Relaxed structures from a DFT study of the gas-phase oxidative addition Mo(CO)5 + CH4 → MoH(CH3)(CO)5

They can include metastable forms and fragments. Learned potentials proposed many of the starting structures.

A free molecule (6 C, 4 H, 1 Mo and 5 O atoms, singlet), relaxed in ωB97X-D3(BJ):
16
pbc="F F F"
Mo 0.167 -0.272 -0.321
C -0.527 1.06 1.411
H -1.479 1.554 1.158
H -0.7 0.488 2.335
H 0.196 1.857 1.641
C -0.222 1.472 -1.37
O -0.419 2.464 -1.889
C -1.806 -0.893 -0.185
O -2.885 -1.219 -0.044
C 0.451 -1.691 1.159
O 0.595 -2.439 2.002
C 2.002 0.631 0.003
O 2.991 1.149 0.214
C 0.14 -1.154 -2.11
O 0.116 -1.659 -3.141
H 1.379 -1.347 -0.862
